Relaxed structures from a DFT study of SiH2OCH(CH3)2 adsorbed on Si/Ti-terminated C54-TiSi2(131) (axes a < b < c)

They can include metastable forms and reference structures, such as a clean host or a free molecule. Learned potentials proposed many of the starting structures, and made any amorphous part.

A slab (C3H9OSi49Ti24), relaxed in rev-vdW-DF2 with the first 36 atoms held:
86
Lattice="11.2998 0 0 -0.3276 9.7828 0 0 0 25" pbc="T T F"
Ti 2.534 0.134 6.02
Si -0.004 1.211 6
Si 8.731 2.317 6.04
Ti 6.192 3.394 6.02
Si 3.653 4.472 6
Si 1.088 5.578 6.04
Ti 9.849 6.655 6.02
Si 7.311 7.733 6
Si 4.746 8.839 6.04
Si 6.667 0.95 6.575
Si 4.103 2.057 6.615
Ti 1.564 3.134 6.596
Si 10.325 4.211 6.575
Si 7.76 5.317 6.615
Ti 5.221 6.395 6.596
Si 2.682 7.472 6.575
Si 0.117 8.578 6.615
Ti 8.879 9.656 6.596
Si 4.083 0.167 8.302
Si 1.518 1.274 8.342
Ti 10.279 2.351 8.322
Si 7.74 3.428 8.302
Si 5.175 4.535 8.342
Ti 2.636 5.612 8.322
Si 0.098 6.689 8.302
Si 8.832 7.796 8.342
Ti 6.294 8.873 8.322
Si 8.189 1.013 8.918
Ti 5.651 2.09 8.898
Si 3.112 3.168 8.878
Si 0.547 4.274 8.918
Ti 9.308 5.351 8.898
Si 6.769 6.428 8.878
Si 4.204 7.535 8.918
Ti 1.666 8.612 8.898
Si 10.427 9.69 8.878
Si 0.528 2.368 10.607
Si 9.295 3.474 10.613
Si 4.144 5.653 10.6
Si 7.822 8.918 10.622
Si 5.592 0.27 10.71
Ti 3.047 1.331 10.694
Ti 6.694 4.597 10.688
Si 1.598 6.79 10.693
Ti 10.358 7.853 10.672
Ti 9.736 1.024 11.223
Si 7.232 2.158 11.202
Ti 2.079 4.297 11.213
Si 10.882 5.412 11.19
Ti 5.739 7.558 11.206
Si 3.237 8.667 11.175
Si 4.597 3.276 11.304
Si 8.274 6.525 11.287
Si 0.627 9.768 11.286
Si 8.399 4.478 12.733
Ti 10.811 3.502 12.846
Ti 7.142 0.301 12.907
Si 5.493 5.71 12.938
Ti 3.113 6.808 12.887
Si 0.65 7.777 12.948
Si 4.696 1.324 12.959
Si 1.982 2.455 12.98
Si 9.308 8.963 13.004
Si 7.218 7.637 13.409
Ti 2.225 9.772 13.446
Si -0.031 1.03 13.513
Ti 6.286 3.365 13.537
Si 1.083 5.345 13.51
Si 4.733 8.652 13.509
Si 8.793 2.091 13.561
Si 3.547 4.327 13.553
Ti 9.806 6.445 13.586
Si 7.271 5.542 14.806
H 6.948 3.958 15.224
O 8.953 5.763 15.368
H 6.594 6.089 16.036
H 0.026 6.628 16.307
H 10.839 4.1 16.374
H 10.015 7.781 16.723
H 9.206 3.533 16.819
C 9.423 5.692 16.753
C 9.969 4.3 17.018
C 10.447 6.796 16.954
H 8.534 5.883 17.38
H 10.798 6.807 17.996
H 10.284 4.213 18.069

A slab (C3H9OSi49Ti24), relaxed in rev-vdW-DF2 with the first 36 atoms held:
86
Lattice="11.2998 0 0 -0.3276 9.7828 0 0 0 25" pbc="T T F"
Ti 2.534 0.134 6.02
Si -0.004 1.211 6
Si 8.731 2.317 6.04
Ti 6.192 3.394 6.02
Si 3.653 4.472 6
Si 1.088 5.578 6.04
Ti 9.849 6.655 6.02
Si 7.311 7.733 6
Si 4.746 8.839 6.04
Si 6.667 0.95 6.575
Si 4.103 2.057 6.615
Ti 1.564 3.134 6.596
Si 10.325 4.211 6.575
Si 7.76 5.317 6.615
Ti 5.221 6.395 6.596
Si 2.682 7.472 6.575
Si 0.117 8.578 6.615
Ti 8.879 9.656 6.596
Si 4.083 0.167 8.302
Si 1.518 1.274 8.342
Ti 10.279 2.351 8.322
Si 7.74 3.428 8.302
Si 5.175 4.535 8.342
Ti 2.636 5.612 8.322
Si 0.098 6.689 8.302
Si 8.832 7.796 8.342
Ti 6.294 8.873 8.322
Si 8.189 1.013 8.918
Ti 5.651 2.09 8.898
Si 3.112 3.168 8.878
Si 0.547 4.274 8.918
Ti 9.308 5.351 8.898
Si 6.769 6.428 8.878
Si 4.204 7.535 8.918
Ti 1.666 8.612 8.898
Si 10.427 9.69 8.878
Si 0.528 2.368 10.607
Si 9.295 3.474 10.613
Si 4.144 5.653 10.6
Si 7.822 8.918 10.622
Si 5.592 0.27 10.71
Ti 3.048 1.331 10.694
Ti 6.694 4.597 10.688
Si 1.598 6.79 10.693
Ti 10.358 7.853 10.672
Ti 9.736 1.024 11.223
Si 7.232 2.157 11.202
Ti 2.079 4.297 11.213
Si 10.883 5.411 11.189
Ti 5.739 7.558 11.206
Si 3.237 8.668 11.175
Si 4.597 3.276 11.304
Si 8.274 6.525 11.287
Si 0.627 9.768 11.285
Si 8.399 4.477 12.733
Ti 10.811 3.501 12.846
Ti 7.142 0.301 12.907
Si 5.493 5.709 12.937
Ti 3.114 6.808 12.886
Si 0.65 7.777 12.947
Si 4.696 1.324 12.959
Si 1.982 2.455 12.98
Si 9.308 8.962 13.004
Si 7.217 7.637 13.409
Ti 2.225 9.773 13.446
Si -0.031 1.03 13.512
Ti 6.286 3.365 13.537
Si 1.084 5.344 13.509
Si 4.733 8.653 13.509
Si 8.793 2.091 13.561
Si 3.547 4.327 13.553
Ti 9.808 6.444 13.585
Si 7.272 5.542 14.806
H 6.949 3.958 15.223
O 8.954 5.762 15.366
H 6.596 6.088 16.038
H 0.043 6.604 16.292
H 10.812 4.085 16.392
H 10.051 7.786 16.683
C 9.425 5.707 16.752
H 9.172 3.554 16.857
C 10.466 6.798 16.934
C 9.949 4.311 17.038
H 8.54 5.922 17.377
H 10.815 6.823 17.976
H 10.27 4.237 18.088

A slab (C3H9OSi49Ti24), relaxed in rev-vdW-DF2 with the first 36 atoms held:
86
Lattice="11.2998 0 0 -0.3276 9.7828 0 0 0 25" pbc="T T F"
Ti 2.534 0.134 6.02
Si -0.004 1.211 6
Si 8.731 2.317 6.04
Ti 6.192 3.394 6.02
Si 3.653 4.472 6
Si 1.088 5.578 6.04
Ti 9.849 6.655 6.02
Si 7.311 7.733 6
Si 4.746 8.839 6.04
Si 6.667 0.95 6.575
Si 4.103 2.057 6.615
Ti 1.564 3.134 6.596
Si 10.325 4.211 6.575
Si 7.76 5.317 6.615
Ti 5.221 6.395 6.596
Si 2.682 7.472 6.575
Si 0.117 8.578 6.615
Ti 8.879 9.656 6.596
Si 4.083 0.167 8.302
Si 1.518 1.274 8.342
Ti 10.279 2.351 8.322
Si 7.74 3.428 8.302
Si 5.175 4.535 8.342
Ti 2.636 5.612 8.322
Si 0.098 6.689 8.302
Si 8.832 7.796 8.342
Ti 6.294 8.873 8.322
Si 8.189 1.013 8.918
Ti 5.651 2.09 8.898
Si 3.112 3.168 8.878
Si 0.547 4.274 8.918
Ti 9.308 5.351 8.898
Si 6.769 6.428 8.878
Si 4.204 7.535 8.918
Ti 1.666 8.612 8.898
Si 10.427 9.69 8.878
Si 0.507 2.396 10.622
Si 4.186 5.629 10.607
Si 1.653 6.735 10.613
Si 7.801 8.914 10.6
Si 5.583 0.268 10.693
Ti 3.043 1.331 10.672
Si 9.25 3.531 10.71
Ti 6.705 4.591 10.694
Ti 10.352 7.859 10.689
Ti 9.724 1.036 11.206
Si 7.222 2.146 11.175
Ti 2.094 4.285 11.223
Si 10.89 5.418 11.202
Ti 5.737 7.558 11.213
Si 3.24 8.672 11.189
Si 0.959 0.003 11.287
Si 4.612 3.247 11.285
Si 8.254 6.537 11.304
Si 0.757 7.739 12.733
Ti 3.169 6.763 12.846
Ti 7.099 0.286 12.886
Si 4.636 1.255 12.947
Ti 10.799 3.562 12.907
Si 9.151 8.971 12.938
Si 1.993 2.441 13.004
Si 8.354 4.585 12.959
Si 5.64 5.715 12.98
Si 11.203 1.115 13.409
Ti 6.21 3.251 13.446
Si 8.719 2.131 13.509
Si 3.627 4.291 13.513
Ti 9.943 6.626 13.537
Si 4.741 8.606 13.51
Si 1.151 5.352 13.562
Si 7.205 7.588 13.553
Ti 2.165 9.706 13.585
Si 10.931 8.802 14.806
H 10.605 7.218 15.225
O 1.313 9.021 15.366
H 10.256 9.35 16.037
H 3.998 0.159 16.287
H 3.23 7.406 16.384
H 2.668 1.293 16.693
H 1.609 6.815 16.841
C 1.787 8.976 16.75
C 3.119 0.318 16.935
C 2.359 7.597 17.029
H 0.896 9.158 17.378
H 3.473 0.349 17.976
H 2.68 7.528 18.079

A slab (C3H9OSi49Ti24), relaxed in rev-vdW-DF2 with the first 36 atoms held:
86
Lattice="11.2998 0 0 -0.3276 9.7828 0 0 0 25" pbc="T T F"
Ti 2.534 0.134 6.02
Si -0.004 1.211 6
Si 8.731 2.317 6.04
Ti 6.192 3.394 6.02
Si 3.653 4.472 6
Si 1.088 5.578 6.04
Ti 9.849 6.655 6.02
Si 7.311 7.733 6
Si 4.746 8.839 6.04
Si 6.667 0.95 6.575
Si 4.103 2.057 6.615
Ti 1.564 3.134 6.596
Si 10.325 4.211 6.575
Si 7.76 5.317 6.615
Ti 5.221 6.395 6.596
Si 2.682 7.472 6.575
Si 0.117 8.578 6.615
Ti 8.879 9.656 6.596
Si 4.083 0.167 8.302
Si 1.518 1.274 8.342
Ti 10.279 2.351 8.322
Si 7.74 3.428 8.302
Si 5.175 4.535 8.342
Ti 2.636 5.612 8.322
Si 0.098 6.689 8.302
Si 8.832 7.796 8.342
Ti 6.294 8.873 8.322
Si 8.189 1.013 8.918
Ti 5.651 2.09 8.898
Si 3.112 3.168 8.878
Si 0.547 4.274 8.918
Ti 9.308 5.351 8.898
Si 6.769 6.428 8.878
Si 4.204 7.535 8.918
Ti 1.666 8.612 8.898
Si 10.427 9.69 8.878
Si 0.528 2.368 10.607
Si 9.295 3.474 10.613
Si 4.144 5.653 10.6
Si 7.822 8.918 10.622
Si 5.593 0.27 10.71
Ti 3.048 1.331 10.694
Ti 6.694 4.598 10.688
Si 1.599 6.79 10.693
Ti 10.358 7.853 10.672
Ti 9.736 1.024 11.223
Si 7.232 2.158 11.202
Ti 2.079 4.297 11.213
Si 10.883 5.411 11.189
Ti 5.74 7.558 11.206
Si 3.237 8.668 11.175
Si 4.597 3.276 11.304
Si 8.274 6.525 11.287
Si 0.627 9.768 11.286
Si 8.399 4.477 12.733
Ti 10.811 3.502 12.846
Ti 7.142 0.301 12.907
Si 5.494 5.71 12.938
Ti 3.114 6.808 12.886
Si 0.651 7.777 12.947
Si 4.696 1.324 12.959
Si 1.983 2.455 12.98
Si 9.308 8.963 13.004
Si 7.218 7.637 13.409
Ti 2.225 9.773 13.446
Si -0.03 1.03 13.513
Ti 6.286 3.365 13.537
Si 1.084 5.345 13.509
Si 4.734 8.653 13.509
Si 8.793 2.091 13.561
Si 3.547 4.327 13.553
Ti 9.807 6.445 13.585
Si 7.274 5.541 14.806
H 6.95 3.957 15.224
O 8.956 5.761 15.366
H 6.6 6.088 16.038
H 0.029 6.645 16.286
H 10.853 4.117 16.378
C 9.432 5.706 16.749
H 10.016 7.797 16.693
H 9.226 3.547 16.838
C 10.453 6.816 16.934
C 9.986 4.319 17.025
H 8.545 5.898 17.378
H 10.808 6.841 17.975
H 10.308 4.244 18.074
